Relaxed structures: P63/mmc Hf(10-10) on Pnma Cr3C(001)

2 cells of Hf(10-10) on 1 of Cr3C(001), with [0001] along [100]; the film is strained by +3.3% and +3.0% in the plane and −1.4% along its normal. The learned potential PET-MAD placed the film on the substrate, for up to three pairs of terminations. DFT then relaxed up to 6 Å on each side of the interface, with the rest of the substrate held and the rest of the film rigid, and the same atoms of each slab alone.

The interface (12 C, 36 Cr and 20 Hf atoms), relaxed in r2SCAN+rVV10:
68
Lattice="5.187 0 0 0 6.5582 0 0 0 38.4" pbc="T T F"
C 2.116 1.64 6.638
Cr 4.934 4.919 6.59
Cr 3.495 0.288 6.695
Cr 3.5 2.986 6.692
Cr 2.48 4.918 7.34
Cr 0.935 0.319 7.366
Cr 0.937 2.961 7.365
C 4.605 1.641 7.752
C 0.679 4.918 8.349
Cr 2.761 1.644 8.727
Cr 4.248 3.663 8.771
Cr 4.246 6.178 8.771
Cr 0.156 1.641 9.61
Cr 1.666 3.673 9.611
Cr 1.667 6.168 9.606
C 3.26 4.92 10.046
C 1.94 1.641 10.605
Cr 3.509 0.384 11.005
Cr 3.508 2.897 11.006
Cr 5.039 4.921 11.036
Cr 0.904 0.363 11.851
Cr 0.904 2.916 11.851
Cr 2.464 4.919 11.876
C 4.533 1.64 12.247
C 0.654 4.919 12.883
Cr 2.723 1.64 13.254
Cr 4.283 3.642 13.279
Cr 4.283 6.195 13.279
Cr 0.13 1.64 14.12
Cr 1.675 3.646 14.098
Cr 1.674 6.191 14.098
C 3.244 4.919 14.476
C 1.927 1.64 15.096
Cr 3.508 0.386 15.527
Cr 3.508 2.894 15.527
Cr 5.048 4.919 15.461
Cr 2.395 4.919 16.298
Cr 0.941 0.378 16.351
Cr 0.941 2.901 16.35
C 4.501 1.64 16.755
C 0.659 4.919 17.34
Cr 4.22 3.685 17.655
Cr 4.221 6.152 17.655
Cr 2.811 1.639 18.068
Cr 0.295 1.64 18.455
Cr 1.687 3.605 18.627
Cr 1.687 6.233 18.628
C 3.165 4.919 19.018
Hf 4.24 0.036 20.279
Hf 4.238 3.241 20.28
Hf 1.673 1.639 20.924
Hf 1.809 4.918 21.089
Hf 4.257 1.638 22.945
Hf 4.395 4.917 22.967
Hf 1.722 0.008 23.739
Hf 1.722 3.268 23.739
Hf 4.324 3.277 25.616
Hf 4.324 6.556 25.616
Hf 1.73 1.639 26.48
Hf 1.73 4.918 26.48
Hf 4.317 1.639 28.346
Hf 4.317 4.918 28.346
Hf 1.727 3.278 29.199
Hf 1.727 6.557 29.199
Hf 4.322 3.275 30.993
Hf 4.322 6.554 30.993
Hf 1.726 1.634 31.782
Hf 1.726 4.913 31.782

The slab of Pnma Cr3C(001) alone (12 C and 36 Cr atoms), relaxed in r2SCAN+rVV10:
48
Lattice="5.187 0 0 0 6.5582 0 0 0 25.6" pbc="T T F"
Cr 4.934 4.919 6.827
Cr 3.495 0.288 6.932
C 2.116 1.64 6.875
Cr 3.5 2.986 6.929
Cr 0.935 0.319 7.603
Cr 0.937 2.961 7.602
Cr 2.48 4.918 7.577
C 4.605 1.641 7.989
C 0.679 4.918 8.586
Cr 2.761 1.644 8.964
Cr 4.248 3.663 9.008
Cr 4.246 6.178 9.008
Cr 0.156 1.641 9.847
Cr 1.666 3.673 9.847
Cr 1.667 6.168 9.843
C 3.26 4.92 10.283
C 1.94 1.641 10.843
Cr 3.509 0.384 11.242
Cr 3.508 2.897 11.243
Cr 5.039 4.921 11.273
Cr 0.904 0.363 12.088
Cr 0.904 2.916 12.088
Cr 2.464 4.919 12.113
C 4.533 1.64 12.484
C 0.654 4.919 13.12
Cr 2.723 1.64 13.491
Cr 4.283 3.642 13.516
Cr 4.283 6.195 13.516
Cr 0.144 1.64 14.343
Cr 1.692 3.653 14.328
Cr 1.692 6.184 14.328
C 3.237 4.919 14.742
C 1.951 1.64 15.359
Cr 3.531 0.366 15.728
Cr 3.531 2.913 15.728
Cr 5.045 4.919 15.711
Cr 0.917 0.34 16.553
Cr 0.917 2.94 16.553
Cr 2.422 4.919 16.615
C 4.539 1.64 16.972
C 0.543 4.919 17.587
Cr 2.635 1.64 17.828
Cr 4.218 3.618 17.994
Cr 4.218 6.22 17.995
Cr 0.162 1.64 18.743
Cr 1.668 3.552 18.653
Cr 1.668 6.286 18.653
C 3.036 4.919 18.755

The strained slab of P63/mmc Hf(10-10) alone (20 Hf atoms), relaxed in r2SCAN+rVV10:
20
Lattice="5.187 0 0 0 6.5582 0 0 0 25.6" pbc="T T F"
Hf 4.354 3.277 7.077
Hf 4.354 6.556 7.077
Hf 1.764 1.637 7.879
Hf 1.764 4.916 7.879
Hf 4.357 1.638 9.662
Hf 4.357 4.916 9.662
Hf 1.762 3.277 10.505
Hf 1.762 6.557 10.505
Hf 4.361 3.276 12.366
Hf 4.361 6.555 12.366
Hf 1.767 1.638 13.23
Hf 1.767 4.917 13.23
Hf 4.354 1.637 15.096
Hf 4.354 4.917 15.096
Hf 1.764 3.277 15.95
Hf 1.764 6.556 15.95
Hf 4.359 3.273 17.743
Hf 4.359 6.553 17.743
Hf 1.763 1.633 18.533
Hf 1.763 4.912 18.533

The interface (12 C, 36 Cr and 20 Hf atoms), relaxed in r2SCAN+rVV10:
68
Lattice="5.187 0 0 0 6.5582 0 0 0 38.4" pbc="T T F"
Cr 4.947 4.915 6.519
Cr 3.373 3 6.641
Cr 3.35 0.307 6.654
Cr 2.466 4.921 7.225
Cr 0.985 0.366 7.338
Cr 0.998 2.911 7.332
C 4.565 1.646 7.675
C 0.682 4.917 8.256
Cr 4.266 3.642 8.649
Cr 4.263 6.196 8.647
Cr 2.76 1.641 8.7
Cr 1.673 3.676 9.527
Cr 1.672 6.162 9.524
Cr 0.146 1.639 9.559
C 3.279 4.919 9.944
C 1.939 1.641 10.553
Cr 3.514 0.372 10.934
Cr 3.513 2.909 10.936
Cr 5.039 4.921 10.948
Cr 0.904 0.363 11.772
Cr 0.904 2.916 11.772
Cr 2.464 4.919 11.797
C 4.533 1.64 12.168
C 0.654 4.919 12.804
Cr 2.723 1.64 13.175
Cr 4.283 3.642 13.2
Cr 4.283 6.195 13.2
Cr 0.142 1.639 14.032
Cr 1.694 3.657 14.019
Cr 1.693 6.18 14.019
C 3.249 4.918 14.467
C 1.946 1.639 15.05
Cr 3.522 0.372 15.391
Cr 3.522 2.906 15.392
Cr 5.05 4.918 15.402
Cr 0.933 0.347 16.253
Cr 0.934 2.932 16.253
Cr 2.417 4.918 16.37
C 4.581 1.639 16.593
C 0.593 4.918 17.302
Cr 2.805 1.639 17.601
Cr 4.183 3.647 17.56
Cr 4.183 6.189 17.56
Cr 0.217 1.639 18.423
Cr 1.528 3.583 18.605
C 3.028 4.918 18.625
Cr 1.528 6.252 18.605
C 2.131 1.638 19.319
Hf 3.779 0.112 20.185
Hf 3.779 3.163 20.185
Hf 1.287 4.916 21.078
Hf 1.082 1.636 21.162
Hf 3.86 4.915 22.927
Hf 3.771 1.637 23.012
Hf 1.199 3.311 23.81
Hf 1.199 6.52 23.81
Hf 3.78 3.276 25.66
Hf 3.78 6.555 25.66
Hf 1.186 1.637 26.524
Hf 1.186 4.916 26.524
Hf 3.773 1.637 28.39
Hf 3.773 4.916 28.39
Hf 1.183 3.276 29.244
Hf 1.183 6.555 29.244
Hf 3.779 3.273 31.037
Hf 3.779 6.552 31.037
Hf 1.182 1.633 31.826
Hf 1.182 4.912 31.826

The slab of Pnma Cr3C(001) alone (12 C and 36 Cr atoms), relaxed in r2SCAN+rVV10:
48
Lattice="5.187 0 0 0 6.5582 0 0 0 25.92" pbc="T T F"
Cr 4.947 4.915 6.585
Cr 3.35 0.307 6.721
Cr 3.373 3 6.707
Cr 2.466 4.921 7.291
Cr 0.985 0.366 7.404
Cr 0.998 2.911 7.399
C 4.565 1.646 7.741
C 0.682 4.917 8.323
Cr 4.266 3.642 8.715
Cr 4.263 6.196 8.713
Cr 2.76 1.641 8.767
Cr 0.146 1.639 9.626
Cr 1.673 3.676 9.593
Cr 1.672 6.162 9.591
C 3.279 4.919 10.01
C 1.939 1.641 10.619
Cr 3.514 0.372 11.001
Cr 3.513 2.909 11.002
Cr 5.039 4.921 11.014
Cr 0.904 0.363 11.838
Cr 0.904 2.916 11.838
Cr 2.464 4.919 11.863
C 4.533 1.64 12.235
C 0.654 4.919 12.87
Cr 2.723 1.64 13.242
Cr 4.283 3.642 13.267
Cr 4.283 6.195 13.267
Cr 0.142 1.64 14.1
Cr 1.679 3.655 14.085
Cr 1.679 6.182 14.085
C 3.241 4.919 14.493
C 1.951 1.64 15.115
Cr 3.523 0.352 15.442
Cr 3.523 2.927 15.442
Cr 5.056 4.919 15.49
Cr 0.924 0.333 16.313
Cr 0.924 2.946 16.313
Cr 2.42 4.919 16.359
C 4.521 1.639 16.604
C 0.574 4.919 17.396
Cr 2.683 1.64 17.605
Cr 4.233 3.632 17.713
Cr 4.233 6.205 17.713
Cr 5.145 1.64 18.472
Cr 1.721 3.524 18.491
C 3.057 4.919 18.497
Cr 1.721 6.313 18.491
C 1.637 1.64 19.217

The interface (12 C, 36 Cr and 20 Hf atoms), relaxed in r2SCAN+rVV10:
68
Lattice="5.187 0 0 0 6.5582 0 0 0 40.32" pbc="T T F"
C 3.45 4.922 7.214
Cr 3.457 0.276 8.014
C 2.105 1.641 8.045
Cr 3.458 3.005 8.013
Cr 5.08 4.922 8.076
Cr 0.929 0.34 8.837
Cr 0.929 2.942 8.838
Cr 2.395 4.92 8.774
C 4.574 1.641 9.153
C 0.641 4.917 9.904
Cr 2.764 1.641 10.163
Cr 4.226 3.642 10.193
Cr 4.225 6.196 10.194
Cr 0.134 1.639 11.049
Cr 1.677 3.652 11.057
Cr 1.675 6.187 11.056
C 3.264 4.918 11.469
C 1.938 1.641 12.037
Cr 5.058 4.919 12.442
Cr 3.497 0.363 12.467
Cr 3.497 2.916 12.467
Cr 0.904 0.363 13.274
Cr 0.904 2.916 13.274
Cr 2.464 4.919 13.299
C 4.533 1.64 13.67
C 0.654 4.919 14.306
Cr 2.723 1.64 14.677
Cr 4.283 3.642 14.702
Cr 4.283 6.195 14.702
Cr 0.138 1.647 15.541
Cr 1.686 3.653 15.521
Cr 1.687 6.192 15.501
C 3.237 4.916 15.904
C 1.944 1.631 16.569
Cr 3.551 0.349 16.886
Cr 3.5 2.929 16.947
Cr 5.019 4.884 16.912
Cr 0.84 0.297 17.706
Cr 0.9 2.912 17.767
Cr 2.468 4.992 17.787
C 4.57 1.643 18.145
C 0.617 4.861 18.721
Cr 2.685 1.444 18.815
Cr 4.254 3.554 19.311
Cr 4.222 6.035 19.334
Cr 1.976 3.668 19.735
Cr 0.308 1.548 19.985
Cr 1.51 6.087 20.03
Hf 3.053 1.635 21.497
Hf 3.239 4.947 21.667
Hf 0.582 3.331 22.259
Hf 0.491 0.116 22.444
Hf 3.196 3.267 24.247
Hf 3.161 0.051 24.303
Hf 0.577 4.936 25.049
Hf 0.591 1.689 25.086
Hf 3.158 1.676 26.941
Hf 3.158 4.955 26.941
Hf 0.564 0.037 27.805
Hf 0.564 3.316 27.805
Hf 3.151 0.037 29.671
Hf 3.151 3.316 29.671
Hf 0.561 1.676 30.525
Hf 0.561 4.955 30.525
Hf 3.157 1.673 32.318
Hf 3.157 4.952 32.318
Hf 0.56 0.033 33.108
Hf 0.56 3.312 33.108

The slab of Pnma Cr3C(001) alone (12 C and 36 Cr atoms), relaxed in r2SCAN+rVV10:
48
Lattice="5.187 0 0 0 6.5582 0 0 0 25.92" pbc="T T F"
C 3.45 4.922 6.582
Cr 3.457 0.276 7.383
C 2.105 1.641 7.414
Cr 3.458 3.005 7.382
Cr 5.08 4.922 7.445
Cr 2.395 4.92 8.143
Cr 0.929 0.34 8.206
Cr 0.929 2.942 8.207
C 4.574 1.641 8.522
C 0.641 4.917 9.273
Cr 2.764 1.641 9.531
Cr 4.226 3.642 9.562
Cr 4.225 6.196 9.563
Cr 0.134 1.639 10.417
Cr 1.677 3.652 10.426
Cr 1.675 6.187 10.425
C 3.264 4.918 10.837
C 1.938 1.641 11.406
Cr 3.497 0.363 11.836
Cr 3.497 2.916 11.836
Cr 5.058 4.919 11.811
Cr 0.904 0.363 12.643
Cr 0.904 2.916 12.643
Cr 2.464 4.919 12.668
C 4.533 1.64 13.039
C 0.654 4.919 13.675
Cr 2.723 1.64 14.046
Cr 4.283 3.642 14.071
Cr 4.283 6.195 14.071
Cr 0.138 1.637 14.904
Cr 1.689 3.653 14.877
Cr 1.688 6.186 14.88
C 3.254 4.92 15.283
C 1.93 1.64 15.922
Cr 3.517 0.37 16.286
Cr 3.513 2.908 16.284
Cr 5.067 4.918 16.264
Cr 0.908 0.325 17.138
Cr 0.892 2.962 17.124
Cr 2.472 4.924 17.148
C 4.516 1.653 17.536
C 0.622 4.909 18.162
Cr 2.601 1.638 18.392
Cr 4.251 6.258 18.536
Cr 4.21 3.607 18.556
Cr 1.872 3.603 19.193
Cr 1.986 6.152 19.177
Cr 0.124 1.666 19.306
